Relaxed structures: Ia-3 La2O3(110) on Fm-3m SrSe(100)

2 cells of La2O3(110) on 9 of SrSe(100), with [1-1-1] along [01-3]; the film is strained by +1.3% and −4.5% in the plane and +1.7% along its normal. The learned potential PET-MAD placed the film on the substrate, for up to three pairs of terminations. DFT then relaxed up to 6 Å on each side of the interface, with the rest of the substrate held and the rest of the film rigid, and the same atoms of each slab alone.

The interface (80 La, 120 O, 54 Se and 54 Sr atoms), relaxed in r2SCAN+rVV10:
308
Lattice="4.4203 8.8405 0 -17.681 4.4203 0 0 0 50.4" pbc="T T F"
Se 0.001 0.004 6.782
Se -13.26 4.424 6.782
Se -8.84 4.425 6.782
Se -4.42 4.425 6.782
Se 0.001 4.424 6.782
Se -13.26 8.845 6.782
Se -8.84 8.845 6.782
Se -4.42 8.845 6.782
Se 0.001 8.845 6.782
Sr -6.629 2.214 6.863
Sr -2.209 2.214 6.863
Sr -15.469 6.634 6.863
Sr -11.049 6.634 6.863
Sr -6.629 6.634 6.863
Sr -2.209 6.634 6.863
Sr 2.212 6.634 6.863
Sr -11.049 11.054 6.863
Sr -6.629 11.054 6.863
Se -6.63 2.214 9.926
Se -2.21 2.214 9.926
Sr -17.676 4.425 9.901
Sr -13.256 4.425 9.901
Sr -8.835 4.425 9.901
Sr -4.415 4.425 9.901
Sr 0.005 4.425 9.901
Se -15.47 6.634 9.926
Se -11.05 6.634 9.926
Se -6.63 6.634 9.926
Se -2.21 6.634 9.926
Se 2.211 6.634 9.926
Sr -13.256 8.845 9.901
Sr -8.835 8.845 9.901
Sr -4.415 8.845 9.901
Sr 0.005 8.845 9.901
Se -11.05 11.054 9.926
Se -6.63 11.054 9.926
Se 0 0 13.037
Sr -6.63 2.21 13.037
Sr -2.21 2.21 13.037
Se -13.261 4.42 13.037
Se -8.84 4.42 13.037
Se -4.42 4.42 13.037
Se 0 4.42 13.037
Sr -15.471 6.63 13.037
Sr -11.051 6.63 13.037
Sr -6.63 6.63 13.037
Sr -2.21 6.63 13.037
Sr 2.21 6.63 13.037
Se -13.261 8.841 13.037
Se -8.841 8.84 13.037
Se -4.42 8.841 13.037
Se 0 8.841 13.037
Sr -11.051 11.051 13.037
Sr -6.63 11.051 13.037
Sr 0 0 16.162
Se -6.63 2.21 16.162
Se -2.21 2.21 16.162
Sr -13.261 4.42 16.162
Sr -8.84 4.42 16.162
Sr -4.42 4.42 16.162
Sr 0 4.42 16.162
Se -15.471 6.63 16.162
Se -11.051 6.63 16.162
Se -6.63 6.63 16.162
Se -2.21 6.63 16.162
Se 2.21 6.63 16.162
Sr -13.261 8.841 16.162
Sr -8.841 8.84 16.162
Sr -4.42 8.841 16.162
Sr 0 8.841 16.162
Se -11.051 11.051 16.162
Se -6.63 11.051 16.162
Sr -6.632 2.214 19.212
Se -4.422 4.413 19.189
Sr -6.628 6.633 19.244
Sr -2.208 6.606 19.248
Se -4.397 8.827 19.206
Se -0.02 8.833 19.204
Sr -2.217 2.185 19.275
Se -13.267 4.407 19.309
Se -8.846 4.441 19.305
Se -0.032 4.411 19.298
Sr -15.505 6.642 19.287
Sr 2.192 6.627 19.27
Se -8.849 8.832 19.342
Sr -6.601 11.038 19.273
Sr -11.069 6.652 19.356
Se -13.281 8.85 19.373
Se 4.41 8.827 19.373
Sr -11.08 11.033 19.375
Sr -4.52 4.384 22.185
Sr -4.181 8.873 22.249
Se -6.523 2.193 22.269
Sr -13.143 4.44 22.333
Se -15.62 6.609 22.325
Se -6.478 6.643 22.336
Se 2.044 6.74 22.306
Sr -0.137 8.799 22.296
Se -6.532 10.95 22.331
Se -2.349 2.27 22.435
Se -2.332 6.522 22.416
Sr -8.625 4.305 22.502
Sr -0.207 4.462 22.475
Sr -8.665 8.644 22.457
Sr -0.224 0.151 22.627
Se -11.127 6.659 22.572
Sr -13.585 8.959 22.692
Se -10.93 11.001 22.651
O 0.223 8.904 24.676
O -3.64 8.701 24.825
O -8.694 3.644 24.868
O -14.654 9.374 24.888
O -5.201 4.258 25.075
La -4.693 6.626 25.065
La -4.026 2.277 25.197
La -15.448 4.035 25.237
O -0.135 4.779 25.226
O -9.323 7.306 25.231
O 0.319 0.847 25.27
O -14.238 6.04 25.311
La 0.929 6.866 25.343
La -16.037 7.585 25.304
La -5.356 10.317 25.301
La -10.77 9.003 25.389
O -11.504 2.995 25.59
La -10.315 5.121 25.556
O -6.179 8.111 25.846
O -11.924 10.95 26.006
La -7.074 3.608 26.698
O -2.483 2.698 26.933
O -5.415 1.819 27.046
O -3.435 6.376 27.017
La -2.401 8.676 26.973
La -13.76 10.045 27.015
O -9.261 9.521 27.071
La -1.178 0.778 27.207
O -0.561 7.15 27.244
O 2.363 7.437 27.161
La -7.957 7.535 27.196
O -12.027 8.272 27.165
O -14.472 4.117 27.319
O -8.641 5.229 27.301
O -4.027 10.53 27.292
La -1.538 4.966 27.368
La -13.468 6.346 27.449
O -11.567 5.072 27.542
O -15.213 8.093 27.463
La -8.159 11.614 27.581
O 0.292 1.207 28.903
La -4.119 2.555 28.95
O -5.924 4.191 28.937
O -6.275 7.858 29.013
La -10.734 9.162 29.043
O -12.648 10.741 29.084
O -2.629 0.707 29.24
O 0.043 5.052 29.198
La -4.578 6.235 29.226
La 0.869 7.314 29.225
O -10.942 2.791 29.282
La -15.677 3.929 29.322
La -10.036 5.048 29.303
O -9.273 7.367 29.323
O -3.171 8.299 29.39
O -2.871 4.523 29.481
La -5.054 9.85 29.502
La 1.493 3.224 29.587
O -14.42 5.992 29.652
O -9.563 11.131 29.667
La -1.018 0.796 31.057
O -5.094 1.99 31.148
La -7.648 7.426 31.057
O -11.725 8.621 31.148
O -11.625 4.995 31.173
O -8.657 5.148 31.208
O -0.575 7.205 31.173
O 2.393 7.358 31.208
La -6.75 3.803 31.288
La -1.288 4.942 31.328
La -13.38 10.434 31.288
La -7.919 11.573 31.328
O -5.734 6.075 31.431
O -14.844 8.495 31.4
O -3.794 10.705 31.4
O -12.364 12.706 31.431
O -0.021 2.944 31.487
O -6.652 9.575 31.487
La -13.163 6.707 31.558
La -2.113 8.917 31.558
O -2.918 4.473 33.05
O -9.548 11.104 33.05
La -10.079 5.273 33.114
La 0.972 7.483 33.114
O -2.188 0.827 33.154
O -14.725 5.978 33.235
O -8.818 7.457 33.154
O -3.674 8.188 33.235
La -4.043 2.332 33.347
La 1.479 3.437 33.349
La -10.673 8.962 33.347
La -5.151 10.068 33.349
O -11.049 3.107 33.463
O -5.895 3.834 33.541
O 0.002 5.318 33.463
O -12.526 10.465 33.541
La -4.637 6.023 33.584
O -11.799 6.819 33.648
O -0.748 9.029 33.648
La -11.267 12.654 33.584
La -1.557 4.588 35.141
La -8.188 11.219 35.141
O -14.697 8.35 35.207
O -3.646 10.56 35.207
O 0.128 2.799 35.3
O -8.985 5.223 35.267
O 2.066 7.433 35.267
O -6.502 9.429 35.3
La -1.336 0.861 35.408
La -13.428 6.358 35.369
La -7.966 7.491 35.408
La -2.377 8.568 35.369
O -14.141 4.09 35.521
O -6.058 6.144 35.488
O -3.091 6.301 35.521
O -12.688 12.774 35.488
O -2.992 2.666 35.55
La -7.068 3.869 35.639
O -9.622 9.297 35.55
La -13.698 10.499 35.639
O -11.828 6.746 37.118
O -0.777 8.956 37.118
O -11.458 3.044 37.178
La 1.45 3.639 37.156
O -0.408 5.254 37.178
La -5.181 10.269 37.156
O -5.457 3.936 37.391
La -15.647 3.992 37.425
La -10.121 5.096 37.425
La -4.596 6.202 37.425
La 0.929 7.306 37.425
O -12.088 10.566 37.391
O -14.786 6.256 37.461
O -3.736 8.466 37.461
La -4.011 2.13 37.695
O -8.416 3.446 37.733
O 2.634 5.656 37.733
O -8.786 7.143 37.672
La -10.641 8.76 37.695
O 2.264 9.353 37.672
La -13.148 6.33 39.208
La -2.097 8.54 39.208
O 0.407 3.068 39.264
O -14.171 4.041 39.328
O -6.109 6.097 39.306
O -3.12 6.251 39.328
O -6.224 9.698 39.264
O -12.739 12.727 39.306
La -1.23 4.913 39.412
La -7.86 11.543 39.412
O -2.676 2.978 39.521
La -6.821 3.823 39.468
O -9.307 9.609 39.521
La -13.451 10.453 39.468
O -5.536 1.854 39.625
O -11.225 4.986 39.608
O -0.174 7.196 39.608
O -12.166 8.484 39.625
La -1.024 1.186 39.652
La -7.654 7.816 39.652
O -8.451 3.338 41.216
La -15.61 4.117 41.232
O 2.599 5.548 41.216
La -4.56 6.327 41.232
O -14.366 6.308 41.257
O -3.315 8.518 41.257
O -9.14 7.123 41.435
O 1.911 9.333 41.435
La 1.467 3.417 41.462
La -5.163 10.047 41.462
La -4.05 2.382 41.556
O -5.582 4.204 41.602
La -10.68 9.012 41.556
O -12.212 10.834 41.602
O -0.403 4.932 41.675
O -7.034 11.562 41.675
O 0.356 1.255 41.825
La -10.166 4.947 41.817
La 0.885 7.157 41.817
O -6.274 7.886 41.825
O -5.579 1.55 43.051
O -12.21 8.18 43.051
La -7.176 3.349 43.205
La -13.806 9.979 43.205
O -2.338 2.817 43.322
O -14.429 4.015 43.266
O -3.378 6.225 43.266
O -8.968 9.447 43.322
La -1.242 0.825 43.374
La -13.531 6.354 43.43
La -7.872 7.455 43.374
La -2.48 8.564 43.43
O -11.673 4.911 43.541
O -8.371 5.294 43.547
O -0.622 7.122 43.541
O 2.68 7.504 43.547
O -15.188 8.105 43.552
O -4.137 10.316 43.552
La -1.566 5.013 43.651
La -8.197 11.644 43.651

The strained slab of Ia-3 La2O3(110) alone (80 La and 120 O atoms), relaxed in r2SCAN+rVV10:
200
Lattice="4.4203 8.8405 0 -17.681 4.4203 0 0 0 32" pbc="T T F"
O -8.531 3.303 6.659
O 2.52 5.512 6.659
O -14.356 6.278 6.742
O -3.305 8.488 6.742
La -15.544 4.269 6.76
La -4.493 6.479 6.76
La 1.518 3.452 6.938
O -9.526 7.049 6.865
O 1.524 9.259 6.865
La -5.112 10.083 6.937
La -4.01 2.337 6.961
La -10.64 8.967 6.961
O -5.274 4.3 7.067
La -10.158 4.823 7.13
La 0.893 7.033 7.13
O -11.905 10.93 7.066
O -0.304 4.885 7.176
O -6.934 11.515 7.176
O 0.508 1.206 7.313
O -6.122 7.836 7.313
La -7.054 3.517 8.488
La -13.684 10.147 8.488
O -5.372 1.729 8.698
O -2.578 2.808 8.654
O -12.002 8.36 8.698
O -9.209 9.439 8.654
La -1.307 0.793 8.781
O -14.512 4.133 8.777
O -3.462 6.344 8.777
La -7.938 7.423 8.781
La -13.469 6.394 8.906
La -2.419 8.604 8.906
O -11.59 5.008 9.026
O -8.658 5.155 8.96
O -0.54 7.218 9.026
O 2.393 7.365 8.959
O -15.14 8.176 9.031
O -4.089 10.386 9.031
La -1.527 4.967 9.137
La -8.157 11.598 9.137
O 0.291 1.203 10.607
O -6.34 7.833 10.608
La -4.104 2.534 10.66
O -5.959 4.133 10.656
La -10.735 9.164 10.659
O -12.59 10.764 10.656
O -2.653 0.715 10.918
O -10.989 2.808 10.904
La -15.685 3.977 10.915
O 0.062 5.018 10.904
La -10.112 5.067 10.922
La -4.634 6.188 10.915
O -9.284 7.345 10.918
La 0.939 7.277 10.922
La 1.503 3.203 11.185
O -2.925 4.509 11.234
O -14.335 6.018 11.172
O -3.284 8.228 11.172
La -5.127 9.833 11.185
O -9.555 11.139 11.234
La -1.034 0.786 12.697
La -7.665 7.417 12.697
O -5.11 1.98 12.788
O -11.641 4.985 12.813
O -8.673 5.139 12.848
O -0.591 7.195 12.813
O 2.377 7.349 12.848
O -11.741 8.611 12.788
La -6.766 3.794 12.928
La -13.396 10.424 12.928
La -1.305 4.933 12.968
O -14.861 8.485 13.04
O -3.81 10.695 13.04
La -7.935 11.563 12.968
O -0.038 2.935 13.127
O -5.75 6.066 13.071
O -6.668 9.565 13.127
O -12.38 12.696 13.071
La -13.179 6.697 13.198
La -2.129 8.907 13.198
O -2.934 4.464 14.69
O -9.564 11.094 14.69
O -2.204 0.817 14.794
La -10.095 5.263 14.754
O -8.835 7.447 14.794
La 0.955 7.474 14.754
O -14.741 5.969 14.875
O -3.691 8.179 14.875
La -4.059 2.322 14.988
La 1.463 3.428 14.989
La -10.689 8.953 14.988
La -5.168 10.058 14.989
O -11.065 3.098 15.103
O -0.014 5.308 15.103
O -5.911 3.825 15.181
La -4.653 6.014 15.224
O -12.542 10.455 15.181
La -11.283 12.644 15.224
O -11.815 6.809 15.289
O -0.765 9.019 15.289
La -1.573 4.579 16.781
O -14.713 8.341 16.847
O -3.662 10.551 16.847
La -8.204 11.209 16.781
O 0.112 2.789 16.94
O -9.001 5.213 16.907
O 2.049 7.424 16.907
O -6.518 9.419 16.94
La -1.352 0.851 17.048
La -13.444 6.348 17.009
La -7.982 7.482 17.048
La -2.393 8.558 17.009
O -6.074 6.134 17.128
O -12.704 12.765 17.128
O -3.008 2.657 17.19
O -14.158 4.081 17.161
O -3.107 6.291 17.161
O -9.639 9.287 17.19
La -7.084 3.859 17.279
La -13.714 10.489 17.279
O -11.475 3.034 18.818
La 1.433 3.629 18.796
O -0.424 5.245 18.818
O -11.844 6.736 18.758
O -0.793 8.946 18.758
La -5.197 10.26 18.796
O -5.474 3.926 19.031
O -12.104 10.556 19.031
La -15.663 3.982 19.065
La -10.137 5.086 19.065
O -14.802 6.247 19.101
La -4.612 6.193 19.065
La 0.913 7.296 19.065
O -3.752 8.457 19.101
La -4.027 2.12 19.335
O -8.803 7.133 19.312
La -10.658 8.75 19.335
O 2.248 9.343 19.312
O -8.432 3.436 19.373
O 2.618 5.646 19.373
La -13.164 6.32 20.848
La -2.114 8.53 20.848
O 0.39 3.058 20.904
O -6.125 6.087 20.946
O -6.24 9.688 20.904
O -12.755 12.717 20.946
O -14.187 4.031 20.968
O -3.137 6.241 20.968
La -6.837 3.813 21.108
La -1.246 4.903 21.052
La -13.468 10.443 21.108
La -7.876 11.533 21.052
O -2.693 2.969 21.161
O -11.241 4.977 21.248
O -0.19 7.187 21.248
O -9.323 9.599 21.161
La -1.04 1.176 21.292
O -5.552 1.844 21.265
La -7.67 7.806 21.292
O -12.182 8.475 21.265
O -8.468 3.328 22.856
La -15.627 4.107 22.872
O 2.583 5.539 22.856
O -14.382 6.298 22.897
La -4.576 6.317 22.872
O -3.331 8.508 22.897
La 1.451 3.407 23.102
O -9.156 7.113 23.075
O 1.895 9.323 23.075
La -5.179 10.038 23.102
La -4.066 2.372 23.196
O -5.598 4.194 23.242
La -10.696 9.002 23.196
O -12.228 10.825 23.242
O -0.42 4.922 23.315
O -7.05 11.552 23.315
O 0.34 1.246 23.465
La -10.182 4.937 23.457
La 0.869 7.147 23.457
O -6.29 7.876 23.465
O -5.595 1.54 24.691
O -12.226 8.171 24.691
La -7.192 3.339 24.845
La -13.822 9.969 24.845
O -14.445 4.005 24.906
O -3.394 6.215 24.906
La -1.258 0.815 25.014
O -2.354 2.807 24.962
La -7.888 7.445 25.014
O -8.984 9.437 24.962
La -13.547 6.345 25.07
La -2.496 8.555 25.07
O -11.689 4.902 25.181
O -8.387 5.285 25.187
O -0.639 7.112 25.181
O 2.664 7.495 25.187
O -15.204 8.096 25.192
O -4.154 10.306 25.192
La -1.583 5.004 25.291
La -8.213 11.634 25.291

The interface (80 La, 120 O, 54 Se and 54 Sr atoms), relaxed in r2SCAN+rVV10:
308
Lattice="4.4203 8.8405 0 -17.681 4.4203 0 0 0 50.4" pbc="T T F"
Se 0.001 0.004 6.735
Se -13.26 4.424 6.735
Se -8.84 4.425 6.735
Se -4.42 4.425 6.735
Se 0.001 4.424 6.735
Se -13.26 8.845 6.735
Se -8.84 8.845 6.735
Se -4.42 8.845 6.735
Se 0.001 8.845 6.735
Sr -6.629 2.214 6.816
Sr -2.209 2.214 6.816
Sr -15.469 6.634 6.816
Sr -11.049 6.634 6.816
Sr -6.629 6.634 6.816
Sr -2.209 6.634 6.816
Sr 2.212 6.634 6.816
Sr -11.049 11.054 6.816
Sr -6.629 11.054 6.816
Se -6.63 2.214 9.879
Se -2.21 2.214 9.879
Sr -17.676 4.425 9.854
Sr -13.256 4.425 9.854
Sr -8.835 4.425 9.854
Sr -4.415 4.425 9.854
Sr 0.005 4.425 9.854
Se -15.47 6.634 9.879
Se -11.05 6.634 9.879
Se -6.63 6.634 9.879
Se -2.21 6.634 9.879
Se 2.211 6.634 9.879
Sr -13.256 8.845 9.854
Sr -8.835 8.845 9.854
Sr -4.415 8.845 9.854
Sr 0.005 8.845 9.854
Se -11.05 11.054 9.879
Se -6.63 11.054 9.879
Se 0 0 12.99
Sr -6.63 2.21 12.99
Sr -2.21 2.21 12.99
Se -13.261 4.42 12.99
Se -8.84 4.42 12.99
Se -4.42 4.42 12.99
Se 0 4.42 12.99
Sr -15.471 6.63 12.99
Sr -11.051 6.63 12.99
Sr -6.63 6.63 12.99
Sr -2.21 6.63 12.99
Sr 2.21 6.63 12.99
Se -13.261 8.841 12.99
Se -8.841 8.84 12.99
Se -4.42 8.841 12.99
Se 0 8.841 12.99
Sr -11.051 11.051 12.99
Sr -6.63 11.051 12.99
Sr 0 0 16.115
Se -6.63 2.21 16.115
Se -2.21 2.21 16.115
Sr -13.261 4.42 16.115
Sr -8.84 4.42 16.115
Sr -4.42 4.42 16.115
Sr 0 4.42 16.115
Se -15.471 6.63 16.115
Se -11.051 6.63 16.115
Se -6.63 6.63 16.115
Se -2.21 6.63 16.115
Se 2.21 6.63 16.115
Sr -13.261 8.841 16.115
Sr -8.841 8.84 16.115
Sr -4.42 8.841 16.115
Sr 0 8.841 16.115
Se -11.051 11.051 16.115
Se -6.63 11.051 16.115
Se -0.016 8.844 19.099
Sr -2.189 2.182 19.152
Se -0.035 4.41 19.169
Se -4.394 4.461 19.19
Sr 2.247 6.547 19.166
Sr -15.504 6.552 19.233
Sr -2.236 6.696 19.228
Se -13.289 8.754 19.235
Sr -6.614 11.106 19.238
Se -13.287 13.201 19.206
Sr -6.674 2.291 19.287
Se -13.316 4.407 19.273
Se -8.803 4.473 19.304
Sr -11.032 6.596 19.256
Sr -6.635 6.71 19.311
Se -8.84 8.858 19.298
Se -4.38 8.913 19.341
Sr -11.077 10.986 19.263
Sr 0.187 8.748 21.96
Sr -0.015 4.286 22.141
Sr -4.222 4.526 22.135
Se -2.245 2.144 22.202
Se 2.134 6.448 22.221
Se -6.722 11.29 22.24
Se -11.113 6.703 22.343
Se -15.703 6.457 22.447
Se -6.36 6.834 22.43
Sr -13.512 8.639 22.407
Sr 4.205 8.646 22.363
Se -11.206 10.909 22.428
Sr -13.557 4.334 22.465
Se -2.039 6.684 22.548
Se -6.367 2.316 22.558
Sr -8.831 8.93 22.561
Sr -4.448 9.294 22.767
Sr -8.909 4.779 23.144
O 4.117 8.345 24.877
O -13.218 8.443 24.936
O -8.341 9.221 25.017
O -13.274 4.43 25.091
O -7.555 5.602 25.136
La -12.076 6.401 25.148
O -5.354 9.893 25.108
O -10.348 4.633 25.231
La -0.878 8.861 25.165
La -12.638 10.709 25.234
La -7.175 11.446 25.229
O -1.607 3.157 25.289
O 0.695 7.204 25.414
La 0.254 1.78 25.455
La -6.201 3.81 25.457
La -0.749 5.339 25.498
La -6.53 7.806 25.514
O 1.082 3.998 25.637
O -6.61 1.662 25.89
O -2.154 7.344 26.047
O -4.579 4.388 26.935
La 2.229 7.959 26.882
O -11.103 10.948 26.922
La -9.042 5.521 27.007
O -10.916 7.172 27.01
O 0.434 9.569 27.006
O -15.662 6.004 27.117
La -14.941 8.293 27.157
La -9.483 9.227 27.186
La -3.995 10.217 27.226
O -13.98 10.522 27.175
La -2.765 2.768 27.271
O -4.984 8.033 27.294
O -7.583 3.754 27.356
La -14.356 4.105 27.418
O -0.981 1.17 27.471
O -7.835 7.558 27.529
O -8.094 11.255 27.452
O -1.544 4.819 27.664
La -3.397 6.373 27.711
O 1.25 3.701 29.122
La -5.922 3.841 29.088
O 1.192 7.346 29.072
La -12.485 10.533 29.052
O -10.005 5.086 29.19
O -13.5 8.308 29.188
La -0.522 9.123 29.216
O -5.458 10.285 29.171
O -2.483 10.409 29.205
La 0.538 1.448 29.28
O -13.086 4.94 29.327
La -11.645 6.896 29.315
La -6.219 8.029 29.349
O -3.992 2.573 29.437
O -10.577 9.171 29.385
O -11.481 12.703 29.403
La -11.403 3.16 29.546
O -1.998 7.213 29.501
La -0.3 5.444 29.571
O -4.974 6.03 29.571
O -1.151 0.942 31.041
O -7.782 7.572 31.041
O -7.052 3.926 31.146
La -14.944 8.372 31.106
O -13.683 10.556 31.146
La -3.893 10.582 31.106
O -1.908 4.657 31.227
O -8.539 11.287 31.227
La -14.436 4.326 31.341
La -8.907 5.431 31.339
La -3.385 6.536 31.341
La 2.143 7.641 31.339
O -15.913 6.206 31.455
O -10.76 6.933 31.533
O -4.862 8.417 31.455
O 0.291 9.144 31.533
La -2.871 2.492 31.575
O -10.033 3.288 31.64
O 1.018 5.498 31.64
La -9.501 9.122 31.575
La 0.209 1.057 33.132
La -6.421 7.687 33.132
O -12.931 4.819 33.199
O -1.88 7.029 33.199
O -4.736 5.897 33.291
O -13.849 8.322 33.259
O -2.799 10.532 33.259
O -11.367 12.528 33.291
La -6.2 3.96 33.4
La -0.611 5.037 33.36
La -12.831 10.59 33.4
La -7.241 11.667 33.36
O -4.292 2.613 33.48
O -1.325 2.769 33.512
O -7.856 5.765 33.542
O 3.194 7.976 33.542
O -10.922 9.243 33.48
O -7.955 9.4 33.512
La -11.932 6.968 33.631
La -0.882 9.178 33.631
O -10.061 3.214 35.109
La -14.465 4.528 35.148
O 0.989 5.424 35.109
La -3.415 6.738 35.148
O -16.323 6.143 35.17
O -5.272 8.353 35.17
La -2.83 2.671 35.417
O -10.322 7.035 35.383
La -14.985 8.195 35.417
O 0.729 9.245 35.383
La -9.46 9.301 35.417
La -3.935 10.405 35.417
O -1.969 4.935 35.452
O -8.6 11.565 35.452
O -7.02 3.611 35.663
La -8.875 5.229 35.687
O -13.281 6.545 35.725
La 2.175 7.439 35.687
O -2.23 8.755 35.725
O -13.651 10.242 35.663
La -0.357 5 37.203
La -6.987 11.63 37.203
O -4.334 2.569 37.318
O -15.484 3.984 37.293
O -4.433 6.194 37.293
O -10.964 9.199 37.318
La 0.542 1.377 37.433
O -1.366 2.722 37.353
La -6.089 8.007 37.433
O -7.996 9.352 37.353
O -7.553 6.068 37.545
La -11.678 6.936 37.473
O 3.498 8.278 37.545
La -0.627 9.146 37.473
O 1.558 3.649 37.576
O -10.411 4.938 37.632
O 0.64 7.149 37.632
O -5.073 10.279 37.576
La -5.872 4.28 37.703
La -12.502 10.911 37.703
O -13.327 6.483 39.171
O -2.276 8.694 39.171
La -2.788 2.85 39.251
O -1.542 5.04 39.267
La -9.418 9.48 39.251
O -8.172 11.671 39.267
O -7.423 3.539 39.391
O -14.053 10.17 39.391
La -14.455 4.316 39.483
La -8.888 5.438 39.47
La -3.405 6.526 39.483
La 2.163 7.648 39.47
O -10.371 7.317 39.564
O 0.68 9.527 39.564
O -16.294 5.838 39.699
La -15.024 8.011 39.682
O -5.244 8.048 39.699
La -3.974 10.222 39.682
O -4.521 4.384 39.784
O -11.152 11.015 39.784
La -11.908 6.6 41.249
La -0.858 8.81 41.249
O -1.62 2.792 41.365
O -10.251 4.823 41.383
O -7.411 5.924 41.373
O 0.8 7.033 41.383
O 3.64 8.134 41.373
O -8.251 9.422 41.365
La -0.623 5.08 41.496
La -7.254 11.711 41.496
La -6.131 3.948 41.578
La -12.761 10.578 41.578
O 1.291 3.709 41.692
O -13.374 4.638 41.668
O -2.323 6.848 41.668
O -13.519 8.277 41.688
O -5.339 10.34 41.692
O -2.469 10.487 41.688
La 0.303 1.411 41.911
La -6.327 8.041 41.911
O -4.418 4.505 43.066
O -10.712 7.389 43.073
O 0.339 9.599 43.073
O -11.049 11.135 43.066
La -8.918 5.738 43.214
La 2.133 7.948 43.214
La -2.758 2.688 43.387
La -14.954 8.228 43.43
La -9.389 9.319 43.387
La -3.903 10.438 43.43
O -7.762 3.76 43.513
O -15.559 5.985 43.54
O -4.508 8.195 43.54
O -14.392 10.391 43.513
O -1.498 4.76 43.645
O -8.128 11.39 43.645
O -1.175 1.039 43.686
La -14.295 4.073 43.706
La -3.244 6.283 43.706
O -7.806 7.669 43.686
